Relaxed structures: amorphous SiO2/HfO2 with an oxide layer of 50% Ga and 50% Ho

Each slab has the added oxide between SiO2 below and HfO2 above. Learned potentials melted, quenched and relaxed it. DFT then relaxed only its middle, for up to 12 steps.

A slab (Ga4Hf24Ho4O108Si24), relaxed in r2SCAN:
164
Lattice="10.5 0 0 0 10.5 0 0 0 29" pbc="T T F"
O 4.816 9.271 5.325
O 5.303 1.534 5.451
O 2.946 6.941 5.548
O 7.318 10.379 5.536
O 1.127 8.597 5.639
O 5.71 4.229 5.752
Si 5.718 0.02 5.899
O 1.994 0.681 5.968
O 5.503 6.865 6.033
Si 4.252 7.87 6.041
O 0.053 6.23 6.115
Si 1.434 7.113 6.234
O 9.991 10.393 6.242
Si 5.011 2.874 6.333
O 3.381 3.003 6.299
O 7.854 5.862 6.251
O 0.699 2.908 6.409
Si 8.499 0.38 6.548
O 8.59 2.023 6.526
Si 6.28 5.552 6.539
Si 1.025 9.971 6.467
Si 2.096 2.129 6.724
Si 9.253 5.872 7.083
Si 9.8 2.844 7.256
O 5.594 0.103 7.522
O 3.852 8.416 7.508
O 9.397 4.352 7.622
O 5.571 2.79 7.878
O 1.685 7.072 7.853
O 1.512 9.627 7.998
O 8.112 10.235 7.991
O 6.005 5.307 8.14
O 2.183 1.842 8.329
O 9.069 6.907 8.347
Si 2.499 8.381 8.389
O 10.091 1.973 8.592
Si 6.66 10.375 8.704
Si 5.738 3.947 9.017
Si 0.968 1.91 9.434
O 6.407 8.938 9.441
O 6.691 1.048 9.765
O 4.356 3.962 9.796
Si 9.593 7.106 9.883
O 2.652 8.521 10.014
O 0.085 8.368 10.053
O 6.875 3.638 10.17
O 10.256 5.693 10.418
O 1.068 0.739 10.477
O 0.763 3.223 10.475
Si 6.725 7.937 10.676
O 5.956 6.562 10.848
O 8.307 7.491 10.788
Si 6.952 2.134 10.882
O 2.442 5.093 10.896
Si 0.888 4.753 11.093
Si 1.366 8.581 11.055
Si 3.643 4.046 11.238
O 8.43 2.102 11.565
O 3.105 2.544 11.69
O 5.806 2.015 11.985
O 1.317 7.247 12.018
O 6.453 8.852 12.018
O 1.201 9.668 12.347
Ho 1.11 1.634 12.386
O 4.598 4.512 12.425
Ho 6.488 5.216 12.403
O 0.731 4.42 12.706
Ga 4.304 1.501 12.798
Si 8.302 1.974 13.208
Si 5.491 8.878 13.298
O 7.583 0.551 13.435
O 4.537 7.551 13.363
O 4.519 10.173 13.366
Ga 0.713 8.112 13.498
O 7.519 3.37 13.599
O 9.818 1.847 13.847
O 2.814 1.412 13.933
Si 1.273 4.985 14.175
O 2.749 5.726 14.201
Ga 8.186 9.611 14.33
O 9.645 8.496 14.353
Si 3.47 7.132 14.529
O 6.725 5.757 14.582
O 0.321 6.261 14.55
O 2.325 8.368 14.566
O 6.533 8.68 14.592
Ga 2.766 10.251 14.774
O 1.299 3.704 15.128
O 4.996 3.019 15.474
Hf 6.73 3.837 15.494
O 1.277 0.522 15.849
O 8.507 0.003 15.884
O 4.318 7.075 15.913
Hf 9.863 1.632 16.02
O 8.185 2.715 16.114
Hf 6.341 7.072 16.116
Ho 2.974 2.735 16.162
Hf 10.074 7.16 16.229
O 3.755 10.165 16.274
O 8.254 7.853 16.678
O 6.534 5.274 17.151
O 0.803 8.259 17.213
O 10.017 5.549 17.274
O 6.49 0.546 17.57
O 10.407 2.748 17.602
Hf 7.993 9.727 17.639
O 9.97 0.202 17.693
O 6.116 8.482 17.708
Hf 1.597 10.046 17.758
O 2.973 4.132 17.938
O 2.918 1.374 18.013
Hf 4.703 9.872 17.96
O 3.106 8.779 18.544
Hf 10.122 4.537 18.933
Ho 2.938 6.587 19.014
O 5.368 3.139 19.114
Hf 6.473 4.83 19.119
O 8.303 2.832 19.235
Hf 10.046 1.524 19.259
Hf 6.642 1.613 19.286
Hf 2.955 2.804 19.37
O 1.105 0.189 19.623
O 8.241 0.161 19.57
O 8.344 5.385 19.643
O 4.975 0.37 19.693
O 1.011 2.992 19.739
O 1.162 5.62 19.659
O 4.822 5.73 19.66
O 3.026 1.602 21.327
O 6.522 1.598 21.328
O 10.026 1.597 21.333
O 6.524 6.848 21.337
O 10.023 6.848 21.337
O 3.028 6.852 21.335
O 3.021 4.325 21.529
O 6.522 4.324 21.529
O 10.027 4.321 21.528
O 3.022 9.576 21.532
O 6.524 9.571 21.527
O 10.023 9.572 21.524
Hf 1.272 0.188 21.814
Hf 4.775 0.186 21.815
Hf 8.273 0.187 21.814
Hf 1.273 5.436 21.822
Hf 4.772 5.438 21.822
Hf 8.275 5.438 21.82
Hf 3.023 2.849 22.914
Hf 6.521 2.851 22.912
Hf 10.024 2.851 22.915
Hf 3.023 8.102 22.919
Hf 6.524 8.1 22.919
Hf 10.024 8.104 22.916
O 1.281 1.556 23.287
O 4.775 1.556 23.287
O 8.266 1.559 23.284
O 1.271 3.996 23.347
O 4.769 3.996 23.343
O 8.275 3.998 23.34
O 1.28 6.808 23.291
O 4.774 6.805 23.297
O 8.275 6.808 23.293
O 1.269 9.249 23.341
O 4.775 9.245 23.34
O 8.274 9.249 23.34

A slab (Ga4Hf24Ho4O108Si24), relaxed in r2SCAN:
164
Lattice="10.5 0 0 0 10.5 0 0 0 29" pbc="T T F"
O 3.835 1.949 5.348
O 5.42 7.312 5.346
O 4.566 9.791 5.43
O 7.179 9.641 5.508
O 4.214 4.76 5.594
O 2.009 0.063 5.781
O 0.617 8.298 5.838
O 9.753 10.49 5.839
O 2.869 7.014 5.885
Si 5.799 8.831 5.912
Si 3.579 0.453 5.99
O 0.619 5.64 5.973
Si 4.319 6.324 6.09
O 7.817 1.751 6.197
Si 3.627 3.347 6.193
Si 8.202 0.136 6.32
Si 0.658 9.84 6.335
O 2.006 3.444 6.371
Si 1.352 7.005 6.434
O 9.778 3.491 6.481
Si 0.667 4.243 6.804
Si 8.435 2.931 7.181
O 5.976 8.555 7.505
O 3.978 0.544 7.569
O 4.425 3.103 7.589
O 7.401 4.099 7.704
O 4.625 6.351 7.692
O 0.725 9.852 7.944
O 8.092 10.269 7.914
O 1.272 7.04 8.067
Si 4.677 1.736 8.427
O 0.771 4.534 8.402
O 8.822 2.155 8.548
Si 5.634 7.336 8.518
O 6.238 1.427 8.751
Si 7.788 0.97 8.963
O 6.863 6.361 8.968
Si 6.943 4.78 9.13
Si 1.464 5.818 9.097
O 2.979 5.38 9.348
Si 0.982 10.001 9.538
O 1.289 1.096 9.831
O 3.905 1.742 9.845
O 5.451 4.513 9.774
O 4.798 7.231 9.972
Si 4.317 5.627 10.207
O 10.097 9.478 10.231
O 8.07 4.506 10.252
O 2.181 9.2 10.252
O 0.789 6.343 10.431
O 7.989 0.454 10.486
Si 2.519 1.731 10.69
O 2.209 3.273 11.096
Si 8.816 9.711 11.161
O 7.794 8.444 11.296
O 3.832 5.347 11.742
Si 8.127 5.069 11.773
O 6.869 6.093 12.031
Si 0.482 6.326 11.995
O 2.706 0.875 12.071
O 9.43 5.961 12.12
Ho 2.762 9.227 12.242
Si 2.657 4.314 12.259
Si 7.146 7.614 12.551
O 0.899 7.769 12.641
O 8.15 3.767 12.693
O 1.364 5.18 12.702
O 9.319 9.956 12.692
O 5.748 8.489 12.969
O 10.469 2.386 13.189
O 3.116 3.443 13.534
Si 9.015 2.802 13.659
O 8.04 7.542 13.886
O 1.666 9.899 14.037
Ho 1.748 1.635 14.103
O 7.949 1.638 14.058
Ga 0.301 8.704 14.171
Ga 8.356 10.425 14.17
Si 5.615 9.014 14.533
O 4.581 10.26 14.698
O 5.933 4.549 14.809
O 2.958 5.784 15.024
O 9.002 3.65 15.112
O 7.029 9.565 15.132
Hf 4.071 4.198 15.3
O 9.593 9.647 15.335
O 0.127 7.285 15.444
O 5.187 7.757 15.421
O 3.406 2.325 15.829
Ga 7.205 3.778 15.787
O 0.338 1.901 15.877
Ga 1.635 6.441 16.033
Ho 8.399 7.733 15.978
Hf 4.682 0.897 16.38
O 6.291 2.355 16.601
Hf 10.066 3.421 16.921
O 8.242 4.646 17.144
Hf 4.832 6.809 17.09
Ho 10.135 0.247 17.166
O 4.43 4.926 17.184
O 0.949 5.003 17.16
O 2.784 7.441 17.157
O 3.137 0.144 17.468
O 6.878 6.84 17.479
O 6.009 10.476 17.664
O 8.726 1.935 17.866
O 8.576 8.98 18.028
O 0.812 9.086 17.984
O 0.75 2.021 18.33
Hf 2.803 8.937 18.539
Hf 6.556 1.888 18.622
O 4.595 2.109 18.579
O 4.747 8.235 18.646
Hf 8.029 5.504 18.94
Hf 6.682 9.005 18.942
Hf 2.69 1.853 18.967
O 9.772 6.596 18.962
O 9.895 4.083 19.152
Hf 0.998 5.386 19.199
Hf 10.15 8.591 19.456
O 9.896 0.119 19.608
Hf 9.666 2.039 19.711
O 7.372 3.574 19.666
O 2.151 3.75 19.738
O 1.743 7.303 19.719
O 2.352 0.111 19.831
O 7.222 0.311 19.797
O 7.388 7.256 19.844
O 0.665 1.946 21.389
O 5.91 1.962 21.388
O 0.668 5.449 21.39
O 5.913 5.452 21.388
O 5.912 8.95 21.381
O 0.662 8.955 21.383
O 3.189 1.956 21.587
O 8.438 1.956 21.582
O 8.444 5.45 21.577
O 3.192 5.453 21.583
O 3.189 8.955 21.576
O 8.436 8.951 21.587
Hf 2.074 0.204 21.869
Hf 7.326 0.204 21.869
Hf 2.076 3.704 21.875
Hf 7.323 3.704 21.872
Hf 2.076 7.204 21.867
Hf 7.325 7.199 21.869
Hf 4.66 1.955 22.973
Hf 9.91 1.951 22.971
Hf 9.909 5.45 22.97
Hf 4.661 5.454 22.973
Hf 4.66 8.953 22.964
Hf 9.912 8.951 22.968
O 0.703 0.199 23.343
O 5.952 0.205 23.336
O 0.703 3.699 23.345
O 5.954 3.707 23.347
O 0.703 7.206 23.337
O 5.953 7.204 23.34
O 3.513 0.202 23.395
O 8.763 0.204 23.396
O 3.512 3.707 23.404
O 8.762 3.704 23.399
O 3.513 7.208 23.394
O 8.763 7.197 23.396

A slab (Ga4Hf24Ho4O108Si24), relaxed in r2SCAN:
164
Lattice="10.5 0 0 0 10.5 0 0 0 29" pbc="T T F"
O 3.696 0.195 5.374
O 1.957 2.213 5.412
O 0.95 10.071 5.461
O 6.264 9.827 5.574
O 7.103 7.134 5.748
Si 2.177 0.62 5.834
O 6.562 4.452 5.842
O 9.173 5.46 5.838
O 8.821 9.131 5.757
O 1.336 4.87 5.928
O 0.394 7.495 6.089
Si 5.102 0.3 6.231
O 3.919 3.954 6.187
Si 7.304 8.705 6.202
Si 10.387 9.056 6.245
Si 2.313 3.588 6.278
Si 7.601 5.665 6.285
O 5.554 1.892 6.35
Si 0.138 5.901 6.439
Si 5.445 3.518 6.645
O 2.238 0.575 7.443
O 4.855 10.169 7.715
O 2.057 3.175 7.826
O 6.982 8.707 7.816
O 10.259 9.547 7.788
O 7.612 5.646 7.907
O 0.058 5.784 8.053
O 5.776 3.847 8.235
Si 1.889 1.726 8.51
O 4.657 7.613 8.62
Si 5.565 8.991 8.581
O 0.335 1.472 8.907
Si 6.919 4.729 9.039
O 1.988 7.035 9.082
Si 10.296 10.442 9.116
Si 0.828 5.968 9.482
O 3.054 1.675 9.598
O 7.95 3.705 9.723
Si 3.459 7.349 9.704
O 8.886 10.486 9.931
O 6.4 5.799 10.131
O 5.882 9.468 10.081
O 0.898 9.77 10.09
O 1.571 4.729 10.286
O 3.33 8.858 10.32
O 3.729 6.044 10.676
O 10.297 6.472 10.674
Si 3.512 1.724 11.135
Si 2.121 9.603 11.117
O 5.031 1.156 11.336
Si 8.116 3.463 11.319
Si 2.809 4.851 11.377
Si 8.537 0.387 11.465
Si 5.679 10.157 11.521
O 8.187 1.929 11.61
O 3.4 3.308 11.59
Si 6.633 5.779 11.724
O 2.545 0.554 11.775
O 9.48 4.19 11.795
Si 9.627 5.792 12.006
O 6.857 4.176 12.073
O 7.22 10.17 12.088
O 8.123 6.423 12.192
O 1.777 8.515 12.231
O 9.856 0.16 12.37
O 4.801 9.356 12.611
O 5.689 6.55 12.695
O 2.442 5.407 12.877
O 10.366 5.994 13.432
Hf 1.605 7.188 13.63
Si 10.261 10.286 13.868
O 0.011 8.643 13.969
Si 4.485 8.877 14.135
O 3.445 7.663 14.345
O 1.001 0.589 14.514
Ho 6.886 6.554 14.498
O 6.536 1.88 14.789
O 5.929 8.543 14.841
O 8.949 10.304 14.899
O 5.308 5.136 15.024
O 3.941 10.169 14.985
O 7.993 4.66 15.161
Ho 3.217 4.858 15.491
O 1.461 6.373 15.626
Ho 6.812 10.479 15.555
Hf 6.381 3.574 15.654
Ho 10.056 5.144 15.673
Ga 9.812 8.731 15.72
Ga 2.259 10.352 15.654
O 8.635 7.295 15.828
O 1.427 3.586 15.921
O 1.181 8.914 16.226
O 4.414 3.219 16.633
O 2.466 0.836 17.265
O 9.395 9.234 17.442
O 6.29 0.847 17.514
Hf 1.135 2.432 17.487
O 9.852 3.827 17.534
O 3.34 6.067 17.503
Hf 1.641 7.456 17.536
O 3.31 8.683 17.612
O 6.58 8.776 17.562
O 9.942 1.326 17.71
O 6.965 3.33 17.672
O 6.598 6.226 17.694
O 10.201 6.477 17.689
Hf 8.269 7.599 17.96
Ga 5.134 2.288 18.063
Hf 4.952 7.628 18.08
Ga 8.571 2.52 18.329
O 1.589 3.794 18.909
O 1.204 9.025 19.008
Hf 2.934 10.232 19.07
Hf 10.029 10.25 19.102
O 4.908 3.822 19.248
Hf 6.724 4.861 19.195
Hf 3.214 4.957 19.239
Hf 10.187 5.064 19.164
Hf 6.581 10.181 19.165
O 4.656 1.127 19.491
O 1.494 6.298 19.548
O 8.278 9.025 19.533
O 4.866 9.069 19.483
O 1.336 1.05 19.598
O 8.226 1.114 19.578
O 8.477 3.862 19.647
O 8.409 6.32 19.581
O 4.842 6.354 19.653
O 3.093 5.215 21.264
O 6.595 5.215 21.261
O 10.091 5.214 21.263
O 3.086 10.465 21.264
O 6.59 10.465 21.264
O 10.089 10.464 21.265
O 3.094 2.492 21.464
O 6.596 2.493 21.461
O 10.094 2.493 21.462
O 3.093 7.744 21.458
O 6.592 7.743 21.456
O 10.094 7.742 21.459
Hf 1.343 1.381 21.75
Hf 4.846 1.382 21.749
Hf 1.343 6.631 21.746
Hf 4.842 6.631 21.744
Hf 8.343 6.631 21.743
Hf 8.344 1.38 21.75
Hf 6.596 3.97 22.849
Hf 3.092 9.218 22.849
Hf 6.591 9.215 22.848
Hf 10.091 9.217 22.849
Hf 3.095 3.966 22.851
Hf 10.094 3.966 22.85
O 1.34 0.012 23.223
O 4.84 0.013 23.22
O 8.341 0.013 23.225
O 1.344 5.262 23.219
O 4.846 5.263 23.218
O 8.343 5.266 23.221
O 1.343 2.82 23.278
O 4.847 2.823 23.275
O 8.344 2.824 23.275
O 1.342 8.071 23.271
O 4.843 8.071 23.272
O 8.34 8.072 23.268

A slab (Ga4Hf24Ho4O108Si24), relaxed in r2SCAN:
164
Lattice="10.5 0 0 0 10.5 0 0 0 29" pbc="T T F"
O 8.274 3.358 5.222
O 6.327 1.685 5.303
O 5.627 4.313 5.538
O 10.084 5.055 5.631
O 4.597 10.316 5.663
O 1.891 0.118 5.762
Si 6.782 3.162 5.794
O 0.167 2.249 5.937
Si 9.652 3.538 6.078
O 1.067 7.062 6.084
O 9.02 7.674 6.104
O 9.786 10.264 6.063
Si 5.993 0.391 6.231
O 7.184 9.766 6.166
O 3.271 8.268 6.303
O 3.303 5.57 6.379
Si 10.114 6.482 6.442
Si 3.222 9.884 6.384
Si 0.534 0.724 6.466
Si 8.67 9.215 6.594
Si 4.653 4.762 6.803
Si 2.508 6.942 6.796
O 6.888 3.154 7.422
O 4.352 3.371 7.64
O 9.363 3.619 7.661
O 5.704 0.952 7.755
O 5.41 5.811 7.769
O 3.261 10.345 7.936
O 9.987 6.098 8.034
O 0.81 0.624 8.095
Si 5.638 2.513 8.228
O 8.748 9.251 8.216
O 2.224 7.022 8.388
Si 9.175 4.836 8.7
O 6.569 7.898 8.713
Si 2.168 0.381 8.985
O 7.698 5.417 8.964
Si 6.348 6.304 8.969
Si 7.743 8.843 9.428
O 2.898 1.67 9.67
O 5.497 2.538 9.857
Si 1.879 6.618 9.906
O 9.714 4.313 10.114
O 2.224 5.046 10.084
O 1.765 9.866 10.112
O 7.146 10.139 10.09
O 5.512 6.006 10.345
O 0.319 6.782 10.339
O 8.589 8.066 10.64
Si 4.082 2.075 10.707
O 2.602 7.604 10.999
O 0.924 2.931 11.335
Si 9.848 3.339 11.375
Si 2.102 4.085 11.38
Si 9.933 7.617 11.392
Si 1.902 9.014 11.444
Ho 6.799 0.978 11.578
O 8.56 2.417 11.59
O 3.515 3.35 11.553
O 4.671 0.976 11.664
O 7.601 5.699 11.828
Si 6.095 6.231 11.862
O 0.351 8.856 11.918
O 5.83 7.829 12.099
O 1.679 5.099 12.617
O 2.736 9.787 12.561
O 9.774 4.175 12.843
O 9.902 6.759 12.838
Ho 7.47 4 13.09
O 5.513 5.397 13.181
Si 0.238 5.422 13.288
O 6.515 10.085 13.315
Si 5.972 8.57 13.519
O 6.381 2.26 13.639
Si 3.2 9.736 14.096
O 4.491 8.747 14.227
Ga 5.595 0.881 14.44
O 6.874 7.625 14.472
O 3.701 0.71 14.695
O 0.407 5.561 14.887
O 1.935 9.209 14.93
O 7.751 4.736 15.078
Ho 5.624 5.804 15.352
Ho 8.809 7.172 15.53
O 3.188 3.934 15.556
O 9.25 9.399 15.73
O 6.343 0.195 15.973
O 1.021 1.188 16.048
O 3.622 6.621 16.118
Hf 2.031 5.419 16.186
O 8.768 1.925 16.301
Ga 8.126 0.219 16.352
Hf 2.853 2.135 16.401
Hf 0.724 9.606 16.393
Ga 7.801 3.561 16.494
O 7.161 6.633 16.728
O 0.479 7.452 16.757
O 4.551 1.663 17.12
O 6.198 3.991 17.326
O 1.446 3.708 17.355
O 9.248 3.908 17.625
Hf 0.027 2.124 17.654
O 5.293 8.711 17.73
O 2.304 9.28 17.703
Hf 5.549 0.194 17.994
O 10.188 0.152 18.118
Hf 3.584 7.598 18.051
O 7.576 0.191 18.246
O 2.256 5.991 18.241
O 8.836 7.94 18.195
O 1.967 1.519 18.402
Hf 6.757 7.35 18.494
Ga 0.102 7.257 18.563
O 5.001 6.238 18.688
Hf 5.641 4.361 19.239
Hf 1.817 4.342 19.354
Hf 8.91 9.585 19.402
O 4.231 0.396 19.45
Hf 8.881 4.473 19.497
O 0.055 5.685 19.473
O 7.341 5.719 19.503
Hf 2.432 10.278 19.478
O 3.717 3.712 19.692
O 0.137 3.095 19.761
O 0.274 8.629 19.835
O 7.251 3.192 19.868
O 3.386 8.374 19.863
O 7.205 8.658 19.958
O 1.969 4.473 21.528
O 5.47 4.477 21.529
O 8.961 4.478 21.53
O 1.969 9.722 21.523
O 5.47 9.726 21.524
O 8.96 9.726 21.524
O 1.972 1.947 21.718
O 5.474 1.949 21.724
O 8.972 1.95 21.722
O 1.971 7.196 21.72
O 5.472 7.198 21.724
O 8.97 7.199 21.722
Hf 0.222 3.062 22.01
Hf 3.722 3.062 22.01
Hf 7.221 3.067 22.013
Hf 0.222 8.31 22.006
Hf 3.723 8.311 22.007
Hf 7.221 8.316 22.01
Hf 1.972 0.474 23.106
Hf 5.473 0.476 23.11
Hf 8.971 0.477 23.108
Hf 1.972 5.725 23.11
Hf 5.473 5.726 23.114
Hf 8.97 5.727 23.113
O 0.223 1.622 23.535
O 3.721 1.621 23.536
O 7.223 1.624 23.536
O 0.22 4.431 23.481
O 3.722 4.431 23.483
O 7.219 4.433 23.491
O 0.222 6.873 23.536
O 3.721 6.873 23.537
O 7.223 6.875 23.538
O 0.219 9.681 23.476
O 3.721 9.68 23.478
O 7.22 9.682 23.486

A slab (Ga4Hf24Ho4O108Si24), relaxed in r2SCAN:
164
Lattice="10.5 0 0 0 10.5 0 0 0 29" pbc="T T F"
O 10.432 10.447 5.076
O 2.629 0.649 5.177
O 0.204 5.222 5.174
O 7.85 9.579 5.199
O 2.8 4.302 5.294
O 0.784 2.546 5.354
O 5.471 4.987 5.406
O 8.093 5.905 5.365
O 9.876 7.841 5.528
O 6.049 7.687 5.559
O 5.212 10.276 5.573
Si 1.084 0.961 5.658
Si 1.238 4.073 5.755
Si 9.383 9.387 5.769
O 4.524 2.376 5.889
Si 6.55 6.152 5.872
Si 9.622 6.257 5.875
Si 4.026 0.804 6.045
Si 4.257 4.004 5.989
Si 6.425 9.243 5.957
O 1.032 0.646 7.245
O 1.184 4.244 7.367
O 9.28 9.691 7.374
O 4.113 4.438 7.546
O 6.723 6.075 7.467
O 9.85 6.064 7.493
O 3.598 0.367 7.579
O 6.734 9.429 7.559
Si 8.024 10.09 8.323
Si 2.177 0.593 8.368
O 7.815 1.216 8.413
Si 0.467 5.274 8.387
O 5.628 2.714 8.693
Si 4.722 3.988 8.943
Si 5.878 6.494 8.902
O 1.698 6.122 9.047
O 4.287 7.016 9.038
O 2.062 1.956 9.166
Si 6.874 2.03 9.406
O 10.334 4.263 9.511
O 2.102 9.969 9.486
O 5.741 5.042 9.582
O 3.507 3.79 9.928
O 6.874 7.302 9.92
O 8.413 9.885 9.893
Si 2.938 6.629 10.034
O 7.703 3.206 10.155
Si 2.651 2.592 10.513
O 6.202 1.103 10.568
O 9.837 1.72 10.639
O 2.172 7.862 10.772
Si 9.38 0.202 10.948
Si 10.368 3.339 10.869
Si 1.671 9.342 10.887
O 0.08 9.603 11.07
O 3.4 5.807 11.323
O 3.651 1.617 11.36
O 1.41 3.063 11.386
Si 6.99 7.009 11.543
Si 7.141 3.766 11.555
Si 5.231 1.745 11.714
O 5.516 3.394 11.69
O 7.259 5.359 11.739
O 9.688 4.148 12.035
O 8.362 7.545 12.249
O 5.652 7.259 12.347
O 2.25 9.919 12.312
O 8.731 0.115 12.482
O 7.641 3.023 12.877
Ho 4.662 5.432 12.966
O 5.646 1.054 13.086
Ga 9.111 8.911 13.14
Ho 8.647 5.016 13.707
Si 1.84 9.369 13.776
O 0.332 8.764 13.862
Ho 7.917 1.457 14.22
O 4.065 3.154 14.293
O 6.493 5.374 14.32
O 3.005 8.467 14.382
Ho 4.301 1.036 14.741
O 10.219 6.095 14.658
O 1.949 0.256 14.769
O 8.44 8.941 14.922
O 8.753 3.4 15.22
O 9.996 1.145 15.312
O 3.99 5.89 15.323
O 6.361 0.436 15.515
Hf 9.844 7.511 15.814
Si 0.749 0.335 15.921
Ga 3.32 7.55 15.913
Ga 6.857 9.225 15.867
Hf 3.633 3.921 16.033
Hf 6.184 6.071 16.087
O 5.398 8.064 16.053
O 1.561 3.998 16.216
O 8.051 6.631 16.265
Hf 10.214 3.055 16.404
O 0.571 9.34 16.484
O 1.562 6.955 16.627
O 3.721 1.934 16.657
O 5.578 4.27 16.907
O 1.146 1.279 17.208
O 3.325 8.549 17.568
O 7.128 8.809 17.722
O 10.085 4.629 17.889
Hf 1.443 5.394 17.865
O 9.977 7.508 17.936
O 9.258 2.292 17.997
O 3.284 4.692 18.074
O 5.404 6.527 18.319
Hf 1.298 8.532 18.329
Hf 3.187 1.351 18.484
Hf 5.19 8.52 18.453
O 4.892 0.129 18.616
Hf 5.158 4.551 18.899
Hf 8.576 8.376 19.02
O 10.057 9.772 19.022
O 6.95 3.264 19.146
Hf 0.034 1.254 19.18
Ga 6.147 1.464 19.255
O 4.48 2.646 19.293
O 1.811 6.783 19.282
O 2.039 10.241 19.278
O 1.724 2.565 19.363
Hf 8.819 3.992 19.37
O 7.494 0.079 19.519
O 8.132 6.491 19.677
O 9.587 2.603 20.458
O 5.774 8.428 20.567
O 5.748 5.114 20.88
O 0.587 4.879 20.957
O 0.588 8.269 21.044
O 0.657 0.982 21.116
O 5.907 1.343 21.127
O 3.172 4.847 21.129
O 3.095 8.309 21.07
O 3.112 1.19 21.215
Hf 2.272 3.054 21.357
O 8.367 4.547 21.419
Hf 2.065 6.509 21.376
Hf 1.984 10.005 21.44
Hf 7.099 10.003 21.363
Hf 7.308 6.373 21.546
O 8.343 8.399 21.59
O 8.418 0.915 22.015
Hf 7.219 2.852 22.505
Hf 4.582 8.281 22.484
Hf 9.946 4.733 22.603
Hf 4.702 4.982 22.638
Hf 10.004 8.074 22.641
Hf 4.634 1.095 22.737
Hf 10.179 1.395 22.736
O 3.858 3.059 22.807
O 0.942 3.058 22.883
O 0.752 6.485 22.945
O 5.93 6.811 22.92
O 5.877 9.818 22.933
O 3.439 6.599 22.974
O 3.328 9.942 23.046
O 8.812 6.425 23.064
O 0.35 9.97 23.089
O 9.029 3.005 23.445
O 6.39 4.338 23.425
O 6.16 1.786 23.745

A slab (Ga4Hf24Ho4O108Si24), relaxed in r2SCAN:
164
Lattice="10.5 0 0 0 10.5 0 0 0 29" pbc="T T F"
O 8.019 7.15 5.28
O 6.321 9.27 5.385
O 5.318 6.712 5.532
O 8.17 0.663 5.735
O 4.869 4.063 5.673
O 5.598 1.404 5.907
O 0.346 6.641 5.927
Si 6.573 7.713 5.858
O 3.066 2.214 6.085
Si 6.651 0.181 6.172
O 2.818 5.676 6.178
O 0.367 1.914 6.323
Si 4.449 5.534 6.272
Si 9.285 6.987 6.318
Si 4.62 2.615 6.405
O 8.524 3.012 6.504
Si 9.27 1.555 6.6
O 1.88 10.378 6.65
Si 1.857 1.486 6.882
Si 1.638 6.504 6.929
O 9.398 8.479 6.971
O 8.886 5.684 7.201
O 2.342 7.92 7.249
O 6.735 7.722 7.478
Si 8.494 4.187 7.617
O 6.513 10.289 7.77
O 9.37 0.597 7.924
O 4.791 5.529 7.868
Si 1.972 9.331 7.884
O 4.869 2.918 8.006
Si 9.541 9.507 8.227
O 7.057 4.287 8.317
O 1.124 5.967 8.395
O 2.27 1.735 8.47
O 9.59 3.572 8.645
Si 6.81 8.898 8.588
Si 5.484 4.293 8.662
O 0.569 9.319 8.72
O 3.149 9.835 8.876
O 8.319 9.038 9.208
Si 2.927 0.774 9.638
O 5.712 8.87 9.741
Si 0.97 6.082 9.975
O 4.463 0.83 10.208
O 10.161 6.987 10.182
Si 9.909 3.599 10.261
O 5.311 4.515 10.26
O 6.986 6.596 10.44
O 0.713 4.555 10.522
O 2.325 6.756 10.544
Si 4.943 9.854 10.75
O 9.874 2.196 10.94
O 2.038 0.76 10.999
Ga 8.687 6.479 11.022
O 8.696 4.476 11.153
Si 5.848 5.748 11.193
O 3.734 8.951 11.346
Si 3.259 7.434 11.675
O 4.619 6.56 11.8
O 5.951 10.289 11.943
O 9.697 9.848 12.032
Si 2.218 0.782 12.626
O 7.405 2.6 12.585
Si 7.886 4.106 12.582
O 6.609 5.162 12.567
Ho 9.355 1.216 12.734
O 9.21 6.637 12.755
O 2.437 7.389 13.044
Ga 9.671 8.377 12.966
O 3.552 1.633 13.082
O 7.483 8.292 13.11
O 1.046 1.749 13.274
Si 6.62 9.62 13.267
O 2.222 9.913 13.445
O 7.472 0.344 13.86
Ho 5.718 1.859 13.879
O 8.593 4.465 13.993
Si 1.899 8.475 14.145
Hf 2.424 3.092 14.23
O 5.283 9.238 14.189
O 1.188 4.607 14.336
O 4.281 3.808 14.359
Ho 7.45 6.583 14.448
O 0.31 8.378 14.369
Hf 10.109 4.721 15.409
O 2.707 8.208 15.491
O 6.386 2.926 15.67
O 9.162 6.53 15.72
O 5.607 0.563 15.823
Si 5.519 9.459 15.791
Ga 5.164 4.32 15.866
O 5.91 5.95 15.91
O 2.363 2.449 16.02
O 6.776 8.454 16.137
O 9.774 2.975 16.242
O 4.56 8.985 17.062
O 0.373 5.463 17.296
Ga 2.666 7.936 17.27
Hf 6.026 1.879 17.37
O 7.735 0.579 17.529
O 4.75 3.724 17.633
Hf 9.667 7.142 17.61
Hf 5.862 7.232 17.6
O 0.821 8.295 17.578
O 0.635 0.818 17.73
O 3.874 6.495 17.68
O 4.153 1.042 17.856
Hf 2.377 1.898 17.886
Hf 9.262 1.985 17.881
O 7.718 6.581 17.905
O 7.479 3.003 18.18
O 2.358 3.593 18.895
O 9.294 8.806 18.855
O 2.678 8.877 18.945
O 9.814 3.433 19.14
Ho 7.821 4.823 19.143
Hf 3.969 5.02 19.066
O 6.037 8.733 19.113
Hf 0.712 9.805 19.076
Hf 0.722 4.816 19.195
Hf 4.326 9.998 19.153
Hf 7.693 9.967 19.209
O 5.791 5.84 19.493
O 6 0.82 19.606
O 9.652 6.137 19.563
O 2.381 0.73 19.669
O 9.392 0.726 19.655
O 2.334 6.036 19.703
O 0.684 4.848 21.285
O 4.179 4.849 21.288
O 7.688 4.851 21.288
O 0.679 10.099 21.28
O 4.189 10.1 21.281
O 7.683 10.101 21.28
O 0.687 2.127 21.468
O 4.182 2.128 21.474
O 7.685 2.127 21.474
O 0.685 7.373 21.478
O 4.184 7.375 21.476
O 7.682 7.376 21.476
Hf 2.434 1.009 21.759
Hf 5.933 1.01 21.762
Hf 9.435 1.008 21.761
Hf 2.433 6.256 21.77
Hf 5.932 6.259 21.767
Hf 9.433 6.257 21.77
Hf 0.686 3.592 22.866
Hf 4.183 3.592 22.869
Hf 7.687 3.592 22.867
Hf 0.684 8.843 22.865
Hf 4.185 8.844 22.864
Hf 7.683 8.847 22.865
O 2.429 4.883 23.244
O 5.934 4.886 23.238
O 9.438 4.885 23.245
O 2.431 10.133 23.227
O 5.936 10.139 23.236
O 9.433 10.137 23.235
O 2.433 2.439 23.294
O 5.933 2.446 23.29
O 9.437 2.443 23.287
O 2.436 7.693 23.296
O 5.932 7.696 23.294
O 9.432 7.695 23.293
